Relaxed structures: Fm-3m SrF2(110) on F-43m CdS(110)

1 cell of SrF2(110) on 1 of CdS(110), with [1-10] along [1-10]; the film is strained by +1.5% and +1.5% in the plane and −1.3% along its normal. The learned potential PET-MAD placed the film on the substrate, for up to three pairs of terminations. DFT then relaxed up to 6 Å on each side of the interface, with the rest of the substrate held and the rest of the film rigid, and the same atoms of each slab alone.

The interface (11 Cd, 18 F, 11 S and 9 Sr atoms), relaxed in r2SCAN+rVV10:
49
Lattice="4.1451 0 0 0 5.862 0 0 0 53.76" pbc="T T F"
S 2.08 1.59 7.34
Cd 0.007 0.443 7.988
Cd 2.078 2.965 9.437
S 0.005 4.418 9.605
S 2.076 1.511 11.577
Cd 0.003 0.048 11.671
Cd 2.072 2.931 13.681
S 0 4.396 13.681
Cd 0 0 15.754
S 2.072 1.466 15.754
Cd 2.072 2.931 17.826
S 0 4.396 17.826
Cd 0 0 19.899
S 2.072 1.466 19.899
Cd 2.072 2.931 21.971
S 0 4.396 21.971
S 2.067 1.445 24.017
Cd 4.139 5.842 24.053
Cd 2.062 2.927 26.058
S 4.135 4.397 26.147
Cd 4.133 0.244 28.022
S 2.06 1.552 28.159
F 4.131 5.048 30.068
Sr 2.06 3.509 30.419
F 4.132 2.332 30.615
Sr 4.131 0.631 32.3
F 2.059 5.027 32.304
F 2.059 2.039 32.406
F 4.131 4.999 34.331
F 4.131 2.094 34.355
Sr 2.059 3.545 34.356
Sr 4.131 0.616 36.355
F 2.059 2.065 36.355
F 2.059 5.029 36.355
F 4.131 2.099 38.37
Sr 2.059 3.547 38.37
F 4.131 4.996 38.37
Sr 4.131 0.616 40.385
F 2.059 2.065 40.385
F 2.059 5.029 40.385
F 4.132 2.093 42.413
Sr 2.058 3.547 42.375
F 4.131 5 42.412
F 2.059 2.062 44.389
F 2.059 5.032 44.388
Sr 4.129 0.617 44.484
Sr 2.059 3.547 46.264
F 4.134 2.196 46.4
F 4.133 4.897 46.394

The strained slab of Fm-3m SrF2(110) alone (18 F and 9 Sr atoms), relaxed in r2SCAN+rVV10:
27
Lattice="4.1451 0 0 0 5.862 0 0 0 30.24" pbc="T T F"
F 4.133 2.205 7.09
F 4.132 4.906 7.096
Sr 2.058 3.556 7.225
Sr 4.129 0.626 9.006
F 2.058 2.071 9.101
F 2.058 5.041 9.102
F 4.131 2.101 11.078
Sr 2.058 3.555 11.113
F 4.131 5.009 11.079
Sr 4.131 0.624 13.105
F 2.058 2.073 13.105
F 2.058 5.037 13.105
F 4.131 2.107 15.12
Sr 2.058 3.555 15.12
F 4.13 5.004 15.12
Sr 4.131 0.624 17.134
F 2.058 2.073 17.134
F 2.058 5.037 17.134
Sr 2.057 3.555 19.125
F 4.131 2.101 19.163
F 4.131 5.008 19.162
F 2.058 2.07 21.139
F 2.058 5.04 21.138
Sr 4.129 0.625 21.234
Sr 2.058 3.555 23.014
F 4.133 2.204 23.15
F 4.133 4.905 23.144
